Relaxed structures: amorphous Hf52Si27Ta11Zr10 oxide

A learned potential made each cell by melting and quenching, and DFT then relaxed it at 0 K.

A cell of the glass, with its volume free (Hf17O68Si9Ta4Zr3), relaxed in r2SCAN+rVV10:
101
Lattice="11.022 0 0 0 11.022 0 0 0 11.022" pbc="T T T"
Hf 10.346 8.272 0.119
O 9.133 10.023 0.097
O 4.511 4.021 0.464
O 3.089 8.406 0.52
O 8.467 4.321 0.764
Hf 7.668 6.382 0.839
Ta 2.029 6.747 0.816
Hf 7.432 10.359 1.247
O 2.239 2.986 1.376
O 5.627 7.14 1.366
O 10.604 1.037 1.629
O 0.666 5.493 1.552
O 9.263 7.394 1.619
O 0.718 8.071 1.643
O 5.523 9.554 1.733
O 7.697 1.164 1.846
Zr 9.118 2.56 1.886
O 2.341 10.972 1.876
O 3.204 5.909 2.011
O 5.495 2.661 2.502
Hf 3.845 3.769 2.483
Hf 1.372 1.481 2.565
O 7.275 5.746 2.615
Si 5.343 8.176 2.631
O 10.914 3.226 2.845
O 8.197 9.613 2.925
Si 0.465 4.743 2.979
O 3.886 8 3.312
Hf 10.638 7.737 3.384
O 7.938 3.248 3.547
O 2.948 2.316 3.685
Si 6.5 2.369 3.727
O 10.287 5.601 3.709
O 1.878 4.743 3.777
O 6.312 8.194 3.936
O 4.421 5.009 3.977
Ta 3.034 6.485 4.079
Zr 8.211 5.39 4.236
O 10.951 9.502 4.208
O 1.341 7.227 4.258
Si 7.78 8.807 4.265
O 8.79 7.504 4.408
O 6.695 0.973 4.524
O 0.908 0.953 4.565
O 5.68 3.061 5.012
Si 0.42 10.56 5.328
Hf 2.474 2.063 5.611
O 6.702 5.562 5.569
O 7.869 9.602 5.667
O 3.844 6.547 5.82
O 4.044 0.951 5.992
Hf 4.789 4.621 5.966
O 8.932 4.519 6.072
O 10.131 10.923 6.216
O 3.033 3.786 6.27
O 1.666 10.205 6.294
Hf 6.05 1.532 6.431
O 4.278 9.156 6.657
Si 8.656 10.563 6.733
O 11.006 2.954 6.872
O 7.785 0.832 7.091
Si 10.047 4.228 7.185
O 6.268 3.369 7.338
Hf 7.333 5.091 7.419
Zr 3.34 10.611 7.443
O 10.917 5.513 7.534
O 7.913 6.988 7.649
O 1.993 1.467 7.654
Hf 4.311 7.485 7.669
O 5.314 5.669 7.788
O 2.468 6.95 8.042
O 8.774 9.69 8.148
O 5.143 0.695 8.225
Si 0.644 2.187 8.188
O 8.954 4.02 8.454
O 5.953 8.524 8.7
O 10.545 1.213 8.761
Hf 1.318 5.7 8.882
Ta 7.831 8.273 8.948
O 3.866 3.717 8.953
O 1.105 3.465 9.174
O 3.592 9.737 9.396
Si 5.407 0.931 9.818
O 4.482 6.907 9.837
Ta 4.755 5.02 9.914
O 6.372 2.209 10.046
O 6.758 5.173 9.976
O 9.074 7.181 10.005
Hf 7.923 3.381 10.082
O 0.696 6.979 10.27
O 3.932 1.177 10.53
Hf 2.699 2.852 10.464
O 2.582 5.29 10.507
O 0.618 9.801 10.522
Hf 10.494 0.533 10.632
O 1.436 1.202 10.572
O 6.078 10.66 10.562
Hf 5.093 8.656 10.708
O 9.174 2.082 10.844
O 7.135 8.294 10.899
Hf 2.456 10.448 11.018

A cell of the glass, with its volume free (Hf17O68Si9Ta4Zr3), relaxed in r2SCAN+rVV10:
101
Lattice="10.8838 0 0 0 10.8838 0 0 0 10.8838" pbc="T T T"
O 1.705 3.892 0.402
O 9.178 6.092 0.39
O 1.071 6.464 0.457
O 7.364 0.137 0.624
O 2.888 1.739 0.825
O 3.502 7.218 0.87
O 8.975 8.962 0.87
O 0.893 0.214 1.133
O 4.938 9.911 1.147
Ta 8.067 7.255 1.235
Hf 7.878 2.174 1.448
Hf 0.877 2.346 1.448
Hf 3.087 10.628 1.398
Hf 2.428 5.498 1.587
O 6.383 6.331 1.562
Si 6.284 10.489 1.758
O 6.9 3.788 1.886
Hf 10.701 9.493 1.949
O 9.826 2.272 2.026
O 4.269 4.681 1.957
O 5.981 1.146 2.315
O 2.01 9.174 2.407
O 1.449 4.162 2.806
O 6.954 9.514 2.847
Ta 5.859 4.977 2.998
O 8.488 7.247 3.077
O 3.468 0.482 3.239
O 0.072 7.997 3.294
O 9.941 10.718 3.328
O 1.095 1.622 3.434
O 2.513 6.696 3.418
O 7.896 1.795 3.622
Si 1.636 8.085 3.576
O 5.84 6.953 3.844
Si 6.302 1.639 3.863
O 5.602 3.078 4.07
O 10.013 3.827 4.075
Si 2.495 1.239 4.215
Hf 9.906 1.648 4.155
O 7.487 5.023 4.178
Hf 7.268 8.24 4.375
O 4.502 5.183 4.648
O 2.982 2.697 4.789
Hf 1.18 4.199 4.779
O 5.638 0.581 4.854
Hf 4.044 7.19 4.88
Ta 9.171 5.273 4.975
O 2.229 8.555 5.026
O 5.28 8.852 5.227
O 0.138 5.825 5.257
O 2.202 0.443 5.608
O 0.47 2.588 5.8
Hf 4.636 3.547 5.833
O 8.501 7.197 5.841
O 7.448 9.9 5.823
Si 5.817 10.229 5.894
O 8.826 1.487 5.957
O 8.867 4.176 6.438
O 10.429 9.884 6.354
O 6.612 2.416 6.536
O 2.571 4.336 6.515
O 3.61 6.859 6.685
Zr 1.438 9.681 6.696
Zr 2.026 2.148 7.029
Si 8.231 2.778 7.032
O 4.066 2.043 7.085
Hf 8.887 10.705 7.243
O 5.171 10.572 7.304
Si 8.363 7.249 7.51
O 5.117 4.586 7.635
O 7.11 6.231 7.683
O 1.377 0.533 8.029
O 9.327 1.961 8.116
Hf 3.219 5.594 8.124
O 8.051 8.751 8.065
Zr 5.704 1.454 8.194
O 9.641 6.737 8.332
O 7.461 3.568 8.376
Si 6.55 4.908 8.434
O 1.447 8.908 8.468
O 7.311 0.284 8.686
O 2.442 3.146 8.837
O 1.527 6.282 8.881
O 4.011 7.322 9.191
O 9.736 10.349 9.201
O 10.338 4.059 9.324
Si 9.784 2.576 9.583
Hf 10.633 5.888 9.812
O 4.926 2.171 9.89
O 6.314 5.298 9.95
Hf 0.807 10.608 9.861
Hf 7.987 9.712 9.982
O 3.8 5.007 10.227
Hf 2.2 7.894 10.205
O 0.14 1.757 10.272
Ta 3.373 3.163 10.41
O 2.734 9.941 10.411
O 8.514 2.524 10.547
Hf 5.179 6.742 10.705
O 6.857 8.086 10.655
O 0.444 8.856 10.871

A cell of the glass, with its volume free (Hf17O68Si9Ta4Zr3), relaxed in r2SCAN+rVV10:
101
Lattice="10.8387 0 0 0 10.8387 0 0 0 10.8387" pbc="T T T"
O 3.126 4.574 0.17
O 1.428 8.079 0.173
O 10.135 0.85 0.377
Hf 8.117 0.894 0.692
Zr 3.193 8.528 0.779
Ta 10.665 7.402 0.947
O 8.418 3.084 1.022
O 2.468 10.718 1.018
O 6.162 0.554 1.149
O 1.266 2.91 1.067
Hf 6.417 9.288 1.144
Ta 0.948 1.061 1.165
Si 1.849 4.405 1.162
O 0.857 5.656 1.401
Hf 4.306 1.03 1.522
O 6.77 5.61 1.513
Hf 4.708 4.982 1.56
O 10.386 9.105 1.638
O 3.654 6.853 1.881
O 4.973 3.04 2.017
O 8.055 10.151 1.985
O 9.198 6.922 2.321
O 4.575 9.67 2.39
O 2.778 4.414 2.543
Si 8.605 3.203 2.64
O 6.792 8.079 2.752
O 0.592 0.995 2.963
O 10.122 3.619 3.03
O 8.316 1.623 3.067
O 1.387 7.901 3.09
Hf 9.03 8.9 3.123
O 3.239 1.534 3.193
Hf 7.305 6.271 3.443
Hf 2.421 6.19 3.528
O 7.652 4.127 3.568
O 5.297 5.485 3.579
O 5.878 1.469 4.044
Zr 4.516 3.046 4.092
Si 7.393 1.028 4.345
O 10.483 9.621 4.3
Si 10.726 4.138 4.443
O 0.615 5.595 4.403
Si 1.037 8.823 4.412
Hf 4.388 9.165 4.396
O 2.293 9.88 4.472
Hf 1.787 1.1 4.611
O 7.669 10.275 4.618
O 3.569 7.354 4.746
O 8.635 7.571 4.752
O 3.264 4.756 4.868
O 0.974 3.07 4.976
O 9.502 4.595 5.438
O 5.798 8.205 5.511
O 3.307 2.17 5.591
O 6.98 5.916 5.56
O 7.84 1.895 5.687
O 0.915 7.852 5.707
O 4.368 10.624 5.696
O 5.479 3.874 5.795
Hf 4.854 6.013 5.772
Zr 7.511 4.014 5.918
Hf 10.191 6.683 6.013
Hf 7.634 8.834 6.186
O 0.876 0.758 6.43
Hf 2.527 3.722 6.531
O 3.316 5.479 7.104
O 9.197 7.961 7.201
O 8.385 10.421 7.321
Si 4.413 10.834 7.285
O 10.458 5.675 7.647
O 5.765 0.754 7.676
O 0.907 3.421 7.679
Hf 7.624 1.337 7.775
O 7.689 3.535 7.835
O 4.308 9.321 7.882
O 3.198 0.77 8.04
O 5.239 6.55 7.993
Ta 0.374 1.004 8.196
O 6.982 8.574 8.184
O 9.619 1.921 8.327
O 3.459 3.31 8.463
Si 0.467 4.719 8.62
O 10.66 10.177 8.79
Ta 5.284 8.189 8.999
Hf 8.982 9.03 8.991
Hf 3.666 5.429 9.125
Si 3.145 1.901 9.232
O 1.693 5.561 9.178
O 1.557 1.585 9.656
Hf 8.62 3.553 9.713
O 7.557 1.785 9.788
O 10.477 4.095 9.854
O 7.997 5.394 9.935
O 3.762 7.3 9.968
O 9.668 7.578 10.228
O 5.41 5.16 10.405
O 7.848 9.994 10.368
O 4.021 1.734 10.538
O 6.55 7.575 10.633
O 4.829 9.428 10.605
Si 6.794 5.969 10.765

A cell of the glass, with its volume free (Hf18O67Si9Ta2Zr4), relaxed in r2SCAN+rVV10:
100
Lattice="10.7358 0 0 0 10.7358 0 0 0 10.7358" pbc="T T T"
O 9.769 6.476 0.047
Si 2.027 5.123 0.075
Si 6.619 1.985 0.204
O 7.87 4.821 0.299
Si 10.504 7.911 0.458
O 3.024 6.276 0.629
O 8.133 0.043 0.737
O 10.719 0.345 0.678
Si 1.565 0.68 0.916
Hf 4.833 4.845 0.944
Hf 7.787 6.868 0.894
Hf 2.895 8.438 0.968
O 0.888 4.645 1.11
O 9.606 3.236 1.323
O 5.931 6.425 1.639
O 2.185 10.118 1.64
O 1.768 2.077 1.686
O 7.105 2.078 1.731
O 9.241 8.238 1.705
O 6.595 8.768 1.656
O 0.769 7.418 1.879
Hf 7.897 3.824 2.314
O 3.391 4.661 2.485
O 8.599 5.806 2.54
Zr 9.203 10.541 2.513
O 5.884 4.081 2.636
Hf 0.36 3.052 2.726
O 3.723 7.713 2.669
O 10.356 1.214 3.037
Hf 2.171 6.246 3.056
Ta 5.751 7.929 3.199
Zr 9.871 7.063 3.48
O 0.521 5.181 3.69
O 9.185 3.361 3.836
O 10.201 9.192 3.861
O 7.98 0.213 4.003
O 7.483 7.693 4.038
Hf 4.613 4.46 4.178
O 5.475 6.247 4.325
O 1.399 7.733 4.368
O 5.247 9.291 4.367
O 1.765 10.58 4.452
O 1.174 2.599 4.669
Si 0.879 9.231 4.68
O 2.889 5.43 4.816
O 3.535 1.849 5.103
Si 2.051 1.281 5.193
Si 8.871 3.433 5.432
O 9.3 6.438 5.361
Si 7.853 0.616 5.547
O 7.57 4.39 5.464
Hf 7.067 6.365 5.68
O 6.268 0.976 5.775
Zr 1.439 4.422 5.775
O 8.743 1.904 5.995
O 4.873 3.906 5.978
O 10.091 4.152 6.274
O 0.498 9.274 6.279
Hf 5.723 9.691 6.297
O 5.72 7.71 6.515
O 7.906 9.976 6.476
O 1.511 0.981 6.766
Hf 4.864 2.125 6.766
O 0.951 6.103 6.874
O 4.183 10.713 6.971
Ta 9.729 6.045 7.215
O 8.182 7.306 7.281
O 2.177 3.581 7.357
Si 0.944 10.344 7.422
O 6.454 5.575 7.579
O 6.319 2.766 7.942
O 10.375 7.555 8.233
O 10.318 10.641 8.249
Hf 8.844 8.949 8.32
O 2.115 9.549 8.265
O 3.612 7.1 8.437
O 3.823 1.835 8.537
Hf 5.601 7.168 8.515
Zr 1.716 7.319 8.451
O 5.597 9.363 8.513
O 8.963 4.875 8.588
Hf 6.868 4.235 9.044
Hf 3.89 10.583 8.989
Hf 2.1 2.706 9.113
O 7.863 10.496 9.088
O 1.156 5.414 9.465
O 0.066 2.639 9.603
O 7.262 7.843 9.814
O 5.508 5.655 9.89
Hf 9.405 0.82 9.967
O 7.964 2.334 9.986
O 2.268 0.811 10.145
O 9.726 9.004 10.18
O 5.628 0.764 10.448
O 3.057 3.921 10.428
Hf 9.933 4.411 10.446
O 1.302 8.057 10.376
Hf 6.584 9.724 10.548
O 4.321 9.206 10.612
O 5.7 3.308 10.654

A cell of the glass, with its volume free (Hf17O68Si9Ta4Zr3), relaxed in r2SCAN+rVV10:
101
Lattice="10.7994 0 0 0 10.7994 0 0 0 10.7994" pbc="T T T"
O 1.913 3.086 0.256
O 3.544 10.064 0.399
Hf 2.821 1.396 0.453
O 6.776 2.25 0.68
Hf 7.428 6.44 0.758
O 10.451 9.05 0.774
O 4.999 4.347 0.907
Ta 8.524 3.207 1.071
Hf 1.169 4.694 1.118
Ta 4.998 8.813 1.107
Ta 1.632 9.259 1.184
O 9.444 6.47 1.316
O 1.096 7.093 1.259
O 1.396 0.276 1.382
O 5.46 6.934 1.357
O 3.045 5.606 1.742
O 10.164 3.86 1.75
O 4.151 1.879 1.902
O 5.91 10.318 1.972
O 3.232 8.385 2.12
O 7.709 4.921 2.219
O 7.64 8.079 2.198
Hf 6.078 1.493 2.413
Hf 9.752 8.15 2.434
O 8.123 2.35 2.832
O 2.025 3.442 2.793
Zr 3.909 3.907 2.768
O 0.714 5.542 3.136
Hf 2.224 6.936 3.219
O 0.831 8.702 3.193
Hf 9.428 5.116 3.297
O 9.153 9.815 3.463
Hf 7.076 9.376 3.702
O 5.34 2.785 3.933
O 5.235 8.701 4.001
O 6.749 0.607 4.142
O 9.397 6.947 4.135
O 3.195 5.274 4.225
O 1.244 0.366 4.318
O 10.445 3.375 4.354
Zr 8.753 2.394 4.79
Zr 1.491 4.228 4.762
Hf 10.538 10.032 4.887
O 2.721 7.746 5.043
O 8.55 4.713 5.122
O 3.68 0.267 5.159
O 2.628 2.605 5.242
Si 2.23 1.056 5.364
O 9.52 0.805 5.54
Hf 5.36 1.472 5.534
O 7.703 8.732 5.533
O 0.614 5.98 5.632
Hf 4.147 9.055 5.625
Hf 9.366 6.262 6.143
O 7.174 2.375 6.247
O 10.708 8.513 6.189
O 5.925 10.476 6.334
O 1.479 0.829 6.792
Hf 1.535 7.455 6.759
Si 6.723 9.098 6.775
O 5.406 8.155 6.883
O 5.186 5.49 7.09
O 2.62 9.223 7.136
O 2.319 4.872 7.239
O 4.48 1.889 7.29
O 10.075 4.667 7.402
O 7.758 6.441 7.356
Si 7.463 2.549 7.819
Si 3.731 5.463 7.84
Si 6.538 5.675 8.022
O 3.242 7.007 8.112
O 7.561 9.198 8.125
O 6.984 4.053 8.235
Si 1.236 1.187 8.341
O 8.879 1.987 8.277
O 0.368 6.8 8.343
O 1.005 2.787 8.518
Ta 0.682 4.674 8.59
Si 4.891 1.178 8.678
O 6.477 1.727 8.819
O 4.846 10.395 8.784
O 10.731 0.398 8.904
Hf 3.264 9.206 9.048
O 4.172 4.571 9.173
O 2.432 0.576 9.256
Si 9.365 0.985 9.507
O 6.18 6.03 9.615
Si 7.796 9.104 9.709
O 4.436 2.001 10.014
O 8.469 10.548 10.018
Hf 5.867 3.566 10.126
O 2.041 5.622 10.12
O 8.659 7.738 10.065
O 1.534 8.723 10.068
O 10.545 5.059 10.226
O 4.152 7.899 10.317
Hf 10.743 7.247 10.352
O 7.769 4.434 10.633
O 6.482 8.903 10.625
Hf 3.969 5.954 10.74
O 9.484 1.98 10.777

A cell of the glass, with its volume free (Hf17O68Si8Ta4Zr4), relaxed in r2SCAN+rVV10:
101
Lattice="10.9378 0 0 0 10.9378 0 0 0 10.9378" pbc="T T T"
O 4.825 2.051 0.06
O 5.581 10.613 0.067
O 5.403 7.732 0.273
Si 9.21 6.428 0.498
O 7.442 1.588 0.678
Hf 3.24 3.455 0.681
Si 5.882 1.107 0.87
O 2.404 9.89 0.931
Hf 6.303 5.826 1.053
O 10.093 7.671 1.06
O 7.911 9.65 1.124
Hf 3.631 8.14 1.231
Hf 9.09 0.218 1.374
O 2.346 1.843 1.364
O 2.151 4.91 1.473
O 8.565 5.407 1.577
O 10.743 10.057 1.8
Hf 1.448 0.38 2.213
O 4.512 6.483 2.22
O 10.616 1.577 2.278
O 5.48 1.088 2.415
O 6.421 4.329 2.376
O 2.054 7.389 2.36
Ta 0.206 8.179 2.572
O 7.006 6.993 2.725
O 4.519 9.097 2.773
O 3.925 3.899 3.011
Ta 2.912 5.542 3.088
O 8.395 0.613 3.254
O 10.744 6.577 3.337
Hf 8.023 5.164 3.524
O 9.879 4.234 3.79
O 1.31 9.441 3.759
O 2.751 0.427 3.878
Hf 5.575 7.618 3.905
Hf 4.824 10.849 3.869
Zr 9.728 2.224 3.963
O 9.635 8.801 3.965
Zr 5.659 3.405 4.098
O 7.709 3.154 4.266
O 6.346 9.619 4.415
O 1.835 5.072 4.56
O 3.921 6.565 4.646
O 6.204 5.485 4.679
O 0.667 2.458 4.87
Si 2.223 10.127 4.892
Zr 8.168 10.394 4.918
O 5.314 1.516 4.967
Hf 10.93 5.444 5.042
O 8.787 6.361 5.042
O 9.995 0.49 5.312
Si 9.565 7.789 5.252
O 3.687 9.58 5.371
O 0.028 7.309 5.876
O 5.975 7.701 6.095
O 5.226 3.746 6.165
O 8.564 8.678 6.209
O 1.367 10.514 6.188
O 7.49 0.663 6.275
Hf 4.909 5.815 6.311
Si 0.804 2.854 6.415
Si 10.904 0.259 6.645
O 10.685 4.095 6.613
Hf 6.007 1.812 6.918
O 2.281 3.201 6.976
O 3.713 7.345 7.247
Hf 4.688 9.093 7.244
O 4.755 0.228 7.349
O 0.304 1.65 7.367
Hf 7.586 7.545 7.626
O 10.068 10.362 7.715
O 8.952 6.195 7.918
O 7.129 3.207 8.037
O 6.23 5.96 7.977
O 3.78 5.027 8.152
Si 3.049 3.551 8.337
O 1.082 5.526 8.324
O 1.544 8.606 8.319
O 4.448 2.635 8.456
O 6.251 8.781 8.524
Zr 10.174 4.876 8.642
Hf 2.396 6.863 8.664
O 6.566 1.061 8.961
Hf 5.731 4.365 9.043
O 3.912 9.514 9.114
O 9.562 2.985 9.191
O 8.597 8.907 9.229
Si 9.67 10.127 9.258
Hf 4.483 0.576 9.365
O 2.457 0.536 9.536
Ta 7.915 2.314 9.683
O 2.401 3.472 9.799
Ta 1.969 9.671 9.85
O 9.057 0.486 10.091
O 0.09 9.869 10.104
O 7.187 3.962 10.417
O 10.147 5.617 10.449
O 2.543 7.705 10.483
Hf 6.884 8.901 10.567
O 4.81 4.864 10.835
O 7.752 6.946 10.778
